Relaxed structures from a DFT study of Mo(CO)2 adsorbed on Mo(110) precovered with 8.9 CO per nm²

They can include metastable forms and reference structures, such as a clean host or a free molecule. Learned potentials proposed many of the starting structures, and made any amorphous part.

A slab (C12Mo65O12), relaxed in rev-vdW-DF2 with the first 32 atoms held:
89
Lattice="10.9074 0 0 -3.6358 10.2836 0 0 0 22.5" pbc="T T F"
Mo 0 0 6
Mo 2.727 0 6
Mo 5.454 0 6
Mo 8.181 0 6
Mo -0.909 2.571 6
Mo 1.818 2.571 6
Mo 4.545 2.571 6
Mo 7.272 2.571 6
Mo -1.818 5.142 6
Mo 0.909 5.142 6
Mo 3.636 5.142 6
Mo 6.363 5.142 6
Mo -2.727 7.713 6
Mo 0 7.713 6
Mo 2.727 7.713 6
Mo 5.454 7.713 6
Mo 0.909 1.285 8.226
Mo 3.636 1.285 8.226
Mo 6.363 1.285 8.226
Mo 9.089 1.285 8.226
Mo 0 3.856 8.226
Mo 2.727 3.856 8.226
Mo 5.454 3.856 8.226
Mo 8.181 3.856 8.226
Mo -0.909 6.427 8.226
Mo 1.818 6.427 8.226
Mo 4.545 6.427 8.226
Mo 7.272 6.427 8.226
Mo -1.818 8.998 8.226
Mo 0.909 8.998 8.226
Mo 3.636 8.998 8.226
Mo 6.363 8.998 8.226
Mo 0.021 0.001 10.414
Mo 7.24 2.572 10.429
Mo 3.668 5.142 10.437
Mo 5.452 7.714 10.411
Mo 8.17 7.677 10.441
Mo 5.422 0.011 10.456
Mo 8.157 0.011 10.476
Mo 9.979 2.543 10.453
Mo 1.842 2.573 10.467
Mo 4.54 2.576 10.48
Mo 0.904 5.144 10.451
Mo 6.352 5.146 10.486
Mo 9.088 5.118 10.46
Mo 0.008 7.726 10.475
Mo 2.739 7.733 10.465
Mo -0.905 10.279 10.474
Mo 9.099 1.287 12.595
Mo 0.038 3.854 12.615
Mo 1.873 6.361 12.554
Mo 7.268 6.483 12.61
Mo 3.614 9.013 12.596
Mo 6.364 8.999 12.597
Mo 0.875 1.285 12.707
Mo 3.653 1.281 12.72
Mo 6.375 1.304 12.703
Mo 5.509 3.885 12.738
Mo 8.261 3.9 12.688
Mo -0.958 6.475 12.744
Mo -1.827 9.057 12.681
Mo 2.753 3.843 12.773
Mo 4.561 6.458 12.778
Mo 0.883 8.941 12.782
C 7.315 0.559 14.338
C -1.358 4.496 14.276
C 0.682 7.065 14.282
C -0.108 1.712 14.429
C 5.627 5.849 14.428
C -1.972 7.222 14.375
C 3.647 7.309 14.391
C 6.425 3.246 14.452
C -1.785 10.023 14.487
C 4.437 0.958 14.579
C 6.276 8.986 14.644
C 2.458 3.646 14.741
Mo 0.758 5.097 14.693
O 0.774 8.244 14.785
O 7.619 0.343 15.448
O -0.484 1.833 15.529
O -1.179 4.603 15.521
O 5.99 5.812 15.541
O -2.276 7.313 15.502
O 3.377 7.611 15.489
O 6.736 3.122 15.571
O -1.744 10.215 15.638
O 4.662 0.845 15.711
O 6.249 8.956 15.792
O 2.014 3.627 15.874

A slab (C12Mo65O12), relaxed in rev-vdW-DF2 with the first 32 atoms held:
89
Lattice="10.9074 0 0 -3.6358 10.2836 0 0 0 22.5" pbc="T T F"
Mo 0 0 6
Mo 2.727 0 6
Mo 5.454 0 6
Mo 8.181 0 6
Mo -0.909 2.571 6
Mo 1.818 2.571 6
Mo 4.545 2.571 6
Mo 7.272 2.571 6
Mo -1.818 5.142 6
Mo 0.909 5.142 6
Mo 3.636 5.142 6
Mo 6.363 5.142 6
Mo -2.727 7.713 6
Mo 0 7.713 6
Mo 2.727 7.713 6
Mo 5.454 7.713 6
Mo 0.909 1.285 8.226
Mo 3.636 1.285 8.226
Mo 6.363 1.285 8.226
Mo 9.089 1.285 8.226
Mo 0 3.856 8.226
Mo 2.727 3.856 8.226
Mo 5.454 3.856 8.226
Mo 8.181 3.856 8.226
Mo -0.909 6.427 8.226
Mo 1.818 6.427 8.226
Mo 4.545 6.427 8.226
Mo 7.272 6.427 8.226
Mo -1.818 8.998 8.226
Mo 0.909 8.998 8.226
Mo 3.636 8.998 8.226
Mo 6.363 8.998 8.226
Mo 0.026 -0.001 10.42
Mo 7.236 2.565 10.443
Mo 3.663 5.137 10.443
Mo 2.733 7.712 10.444
Mo 5.442 7.726 10.43
Mo 8.17 7.682 10.443
Mo 5.45 0.011 10.484
Mo 8.186 0.003 10.457
Mo 9.975 2.541 10.454
Mo 1.842 2.574 10.465
Mo 4.527 2.591 10.462
Mo 0.897 5.14 10.455
Mo 6.348 5.147 10.483
Mo 9.086 5.117 10.458
Mo 0.011 7.73 10.476
Mo -0.901 10.273 10.467
Mo 6.374 1.309 12.614
Mo 9.089 1.291 12.578
Mo 0.038 3.858 12.619
Mo 1.871 6.373 12.559
Mo 7.26 6.483 12.614
Mo 6.37 8.988 12.625
Mo 0.874 1.284 12.707
Mo 3.649 1.282 12.679
Mo 5.504 3.871 12.73
Mo 8.258 3.883 12.685
Mo -0.966 6.483 12.742
Mo 3.642 9.043 12.683
Mo -1.828 9.056 12.684
Mo 2.742 3.85 12.775
Mo 4.554 6.448 12.777
Mo 0.886 8.923 12.812
C -1.359 4.494 14.27
C 0.632 7.084 14.281
C -0.161 1.7 14.4
C 6.492 3.127 14.362
C 5.648 5.766 14.397
C -2.022 7.207 14.363
C 3.601 7.131 14.454
C -1.932 9.944 14.522
C 3.297 9.944 14.46
C 4.156 1.128 14.65
C 2.457 3.705 14.748
Mo 0.743 5.118 14.693
C 6.093 8.998 14.658
O 0.725 8.258 14.808
O -0.597 1.799 15.482
O 6.828 2.9 15.462
O -1.194 4.604 15.517
O 5.999 5.692 15.514
O -2.35 7.275 15.486
O 3.318 7.239 15.585
O 3.225 10.24 15.584
O -1.935 10.124 15.673
O 4.337 1.11 15.789
O 6.005 8.978 15.806
O 2.012 3.688 15.883

A slab (C12Mo65O12), relaxed in rev-vdW-DF2 with the first 32 atoms held:
89
Lattice="10.9074 0 0 -3.6358 10.2836 0 0 0 22.5" pbc="T T F"
Mo 0 0 6
Mo 2.727 0 6
Mo 5.454 0 6
Mo 8.181 0 6
Mo -0.909 2.571 6
Mo 1.818 2.571 6
Mo 4.545 2.571 6
Mo 7.272 2.571 6
Mo -1.818 5.142 6
Mo 0.909 5.142 6
Mo 3.636 5.142 6
Mo 6.363 5.142 6
Mo -2.727 7.713 6
Mo 0 7.713 6
Mo 2.727 7.713 6
Mo 5.454 7.713 6
Mo 0.909 1.285 8.226
Mo 3.636 1.285 8.226
Mo 6.363 1.285 8.226
Mo 9.089 1.285 8.226
Mo 0 3.856 8.226
Mo 2.727 3.856 8.226
Mo 5.454 3.856 8.226
Mo 8.181 3.856 8.226
Mo -0.909 6.427 8.226
Mo 1.818 6.427 8.226
Mo 4.545 6.427 8.226
Mo 7.272 6.427 8.226
Mo -1.818 8.998 8.226
Mo 0.909 8.998 8.226
Mo 3.636 8.998 8.226
Mo 6.363 8.998 8.226
Mo 8.166 0 10.408
Mo 4.557 2.563 10.445
Mo 9.989 2.559 10.439
Mo 0.901 5.147 10.448
Mo 3.661 5.149 10.433
Mo 6.385 5.125 10.444
Mo 2.706 7.742 10.43
Mo 8.179 7.698 10.44
Mo 7.263 10.26 10.43
Mo 5.433 0.004 10.467
Mo 1.816 2.557 10.463
Mo 7.276 2.572 10.462
Mo -1.815 5.147 10.454
Mo 0 7.728 10.492
Mo 5.437 7.697 10.471
Mo -0.896 10.28 10.49
Mo -0.025 3.898 12.637
Mo 2.77 3.904 12.61
Mo 1.865 6.41 12.581
Mo 4.562 6.436 12.589
Mo 3.575 8.975 12.649
Mo 3.645 1.303 12.749
Mo 6.346 1.291 12.691
Mo 9.146 1.342 12.691
Mo 0.942 1.367 12.694
Mo 8.165 3.849 12.704
Mo 5.449 3.857 12.71
Mo 7.281 6.444 12.685
Mo -1.808 9.061 12.687
Mo 6.398 9.06 12.676
Mo -0.928 6.424 12.77
Mo 0.882 8.93 12.836
C 1.648 2.747 14.098
C 9.579 2.338 14.412
C 6.297 6.92 14.392
C 4.547 4.28 14.474
C -1.844 6.858 14.546
C 0.763 7.064 14.456
C 5.981 9.783 14.535
C 6.979 1.095 14.621
C 7.419 4.215 14.57
Mo 1.066 5.079 14.591
C 3.5 8.334 14.575
C -2.045 9.793 14.574
C 4.2 0.964 14.682
O 0.704 8.257 14.87
O 1.599 3.183 15.3
O 9.765 2.628 15.534
O 5.979 6.973 15.516
O 4.237 4.484 15.582
O 7.269 4.315 15.716
O -2.058 6.984 15.684
O 3.437 8.062 15.698
O 5.907 9.943 15.682
O -2.11 10.051 15.703
O 4.309 0.86 15.828
O 7.16 1.062 15.762

A slab (C12Mo65O12), relaxed in rev-vdW-DF2 with the first 32 atoms held:
89
Lattice="10.9074 0 0 -3.6358 10.2836 0 0 0 22.5" pbc="T T F"
Mo 0 0 6
Mo 2.727 0 6
Mo 5.454 0 6
Mo 8.181 0 6
Mo -0.909 2.571 6
Mo 1.818 2.571 6
Mo 4.545 2.571 6
Mo 7.272 2.571 6
Mo -1.818 5.142 6
Mo 0.909 5.142 6
Mo 3.636 5.142 6
Mo 6.363 5.142 6
Mo -2.727 7.713 6
Mo 0 7.713 6
Mo 2.727 7.713 6
Mo 5.454 7.713 6
Mo 0.909 1.285 8.226
Mo 3.636 1.285 8.226
Mo 6.363 1.285 8.226
Mo 9.089 1.285 8.226
Mo 0 3.856 8.226
Mo 2.727 3.856 8.226
Mo 5.454 3.856 8.226
Mo 8.181 3.856 8.226
Mo -0.909 6.427 8.226
Mo 1.818 6.427 8.226
Mo 4.545 6.427 8.226
Mo 7.272 6.427 8.226
Mo -1.818 8.998 8.226
Mo 0.909 8.998 8.226
Mo 3.636 8.998 8.226
Mo 6.363 8.998 8.226
Mo 4.555 2.571 10.439
Mo 7.268 2.561 10.447
Mo 0.885 5.142 10.442
Mo 3.663 5.147 10.431
Mo 6.383 5.149 10.444
Mo 9.083 5.151 10.449
Mo 2.73 7.738 10.448
Mo 5.483 7.712 10.432
Mo 7.264 10.276 10.425
Mo 2.74 0.003 10.493
Mo 5.407 0.006 10.452
Mo 1.821 2.562 10.465
Mo 9.98 2.556 10.454
Mo -2.718 7.712 10.46
Mo -0.007 7.723 10.489
Mo 4.51 10.261 10.46
Mo -0.038 3.906 12.638
Mo 2.758 3.861 12.602
Mo 1.842 6.421 12.555
Mo 3.587 9.015 12.577
Mo 3.615 1.268 12.747
Mo 6.34 1.292 12.686
Mo 9.129 1.343 12.698
Mo 0.919 1.379 12.712
Mo 5.43 3.785 12.686
Mo 8.188 3.858 12.694
Mo 4.521 6.375 12.662
Mo 7.236 6.378 12.719
Mo -1.863 9.033 12.695
Mo 6.343 9 12.668
Mo -0.94 6.44 12.798
Mo 0.897 8.951 12.808
C 1.572 2.752 14.134
C 3.352 5.98 14.317
C 0.751 7.146 14.404
C 5.292 9.229 14.385
C 6.266 6.566 14.506
C -2.582 9.684 14.488
C 9.723 1.81 14.589
Mo 1.132 5.181 14.613
C -1.817 6.93 14.575
C 3.875 0.751 14.71
C 6.813 1.195 14.667
C 4.959 3.573 14.664
C 7.944 4.149 14.707
O 0.816 8.329 14.852
O 1.619 3.218 15.315
O 3.12 5.816 15.508
O 4.877 9.23 15.479
O 6.009 6.585 15.642
O -2.792 9.911 15.612
O 9.927 1.991 15.716
O -2.033 7.077 15.711
O 6.924 1.196 15.816
O 4.773 3.503 15.802
O 3.901 0.593 15.851
O 7.877 4.23 15.856

A slab (C12Mo65O12), relaxed in rev-vdW-DF2 with the first 32 atoms held:
89
Lattice="10.9074 0 0 -3.6358 10.2836 0 0 0 22.5" pbc="T T F"
Mo 0 0 6
Mo 2.727 0 6
Mo 5.454 0 6
Mo 8.181 0 6
Mo -0.909 2.571 6
Mo 1.818 2.571 6
Mo 4.545 2.571 6
Mo 7.272 2.571 6
Mo -1.818 5.142 6
Mo 0.909 5.142 6
Mo 3.636 5.142 6
Mo 6.363 5.142 6
Mo -2.727 7.713 6
Mo 0 7.713 6
Mo 2.727 7.713 6
Mo 5.454 7.713 6
Mo 0.909 1.285 8.226
Mo 3.636 1.285 8.226
Mo 6.363 1.285 8.226
Mo 9.089 1.285 8.226
Mo 0 3.856 8.226
Mo 2.727 3.856 8.226
Mo 5.454 3.856 8.226
Mo 8.181 3.856 8.226
Mo -0.909 6.427 8.226
Mo 1.818 6.427 8.226
Mo 4.545 6.427 8.226
Mo 7.272 6.427 8.226
Mo -1.818 8.998 8.226
Mo 0.909 8.998 8.226
Mo 3.636 8.998 8.226
Mo 6.363 8.998 8.226
Mo 4.564 2.567 10.448
Mo 0.894 5.139 10.415
Mo 3.651 5.138 10.443
Mo 0.004 7.732 10.445
Mo 5.435 7.712 10.447
Mo 2.72 7.759 10.403
Mo 5.447 0.005 10.463
Mo 8.189 0.012 10.456
Mo 1.802 2.55 10.465
Mo 7.27 2.582 10.461
Mo 9.987 2.573 10.462
Mo -1.812 5.139 10.468
Mo 6.39 5.114 10.483
Mo 8.161 7.675 10.463
Mo -3.627 10.279 10.464
Mo -0.917 10.262 10.467
Mo 1.825 6.485 12.525
Mo 3.704 1.306 12.641
Mo 2.712 3.829 12.596
Mo -0.012 3.922 12.617
Mo 4.536 6.432 12.579
Mo 7.298 6.437 12.619
Mo 3.632 8.995 12.643
Mo 6.333 1.267 12.695
Mo 9.126 1.281 12.704
Mo 6.379 8.977 12.694
Mo -1.751 9.052 12.693
Mo 0.939 1.372 12.768
Mo 8.146 3.83 12.807
Mo 5.393 3.909 12.77
Mo -0.941 6.413 12.758
Mo 0.927 8.964 12.785
C 4.072 4.718 14.163
C 1.192 3.152 14.36
C 7.061 4.551 14.421
C 7.103 8.091 14.374
C 4.186 8.22 14.435
C 9.761 0.395 14.45
C 9.029 3.045 14.493
C 1.293 7.357 14.537
C 6.804 0.716 14.602
C 4.062 1.681 14.623
Mo 1.259 5.239 14.559
C -1.415 9.548 14.635
O 1.198 1.988 14.831
C -1.1 6.029 14.764
O 1.166 8.508 14.946
O 3.487 5.027 15.205
O 6.804 4.811 15.534
O 7.288 7.758 15.48
O 4.34 7.902 15.546
O 9.924 0.243 15.596
O 9.286 2.938 15.627
O 6.926 0.559 15.744
O 4.174 1.877 15.757
O -1.313 9.712 15.774
O -1.269 5.89 15.918

A slab (C10Mo64O10), relaxed in rev-vdW-DF2 with the first 32 atoms held:
84
Lattice="10.9074 0 0 -3.6358 10.2836 0 0 0 22.5" pbc="T T F"
Mo 0 0 6
Mo 2.727 0 6
Mo 5.454 0 6
Mo 8.181 0 6
Mo -0.909 2.571 6
Mo 1.818 2.571 6
Mo 4.545 2.571 6
Mo 7.272 2.571 6
Mo -1.818 5.142 6
Mo 0.909 5.142 6
Mo 3.636 5.142 6
Mo 6.363 5.142 6
Mo -2.727 7.713 6
Mo 0 7.713 6
Mo 2.727 7.713 6
Mo 5.454 7.713 6
Mo 0.909 1.285 8.226
Mo 3.636 1.285 8.226
Mo 6.363 1.285 8.226
Mo 9.089 1.285 8.226
Mo 0 3.856 8.226
Mo 2.727 3.856 8.226
Mo 5.454 3.856 8.226
Mo 8.181 3.856 8.226
Mo -0.909 6.427 8.226
Mo 1.818 6.427 8.226
Mo 4.545 6.427 8.226
Mo 7.272 6.427 8.226
Mo -1.818 8.998 8.226
Mo 0.909 8.998 8.226
Mo 3.636 8.998 8.226
Mo 6.363 8.998 8.226
Mo 8.179 0 10.385
Mo 4.559 2.562 10.444
Mo 7.275 2.567 10.437
Mo -1.811 5.134 10.445
Mo 0.898 5.153 10.425
Mo -2.717 7.707 10.447
Mo -0.898 10.281 10.439
Mo 0.016 0.009 10.479
Mo 1.806 2.58 10.497
Mo 9.985 2.583 10.462
Mo 3.625 5.143 10.492
Mo 6.382 5.121 10.457
Mo 0.017 7.73 10.467
Mo 2.725 7.71 10.453
Mo 5.456 7.691 10.475
Mo 1.81 10.269 10.466
Mo 0.918 1.268 12.6
Mo 2.699 3.884 12.605
Mo 4.556 6.42 12.602
Mo 0.879 9.016 12.634
Mo 3.644 1.269 12.684
Mo 6.364 1.252 12.655
Mo 9.116 1.312 12.693
Mo 8.154 3.845 12.706
Mo 0.005 3.878 12.706
Mo 5.463 3.856 12.697
Mo -0.87 6.393 12.664
Mo 1.819 6.424 12.684
Mo 7.29 6.421 12.688
Mo -1.786 8.995 12.676
Mo 3.607 8.964 12.689
Mo 6.337 9.005 12.7
C 9.88 2.512 14.099
C 2.63 7.948 14.097
C 4.446 4.502 14.33
C 2.785 1.877 14.416
C 5.436 9.696 14.398
C 6.452 6.971 14.454
C -2.416 9.541 14.531
C 5.888 1.368 14.639
C 7.503 4.202 14.601
C -1.239 6.663 14.662
O -0.334 3.247 14.828
O 1.994 7.194 14.846
O 4.044 4.772 15.4
O 2.424 2.147 15.494
O 5.151 9.905 15.512
O 6.123 7.077 15.569
O -2.64 9.785 15.646
O 7.314 4.286 15.742
O 5.727 1.401 15.784
O -1.365 6.741 15.807
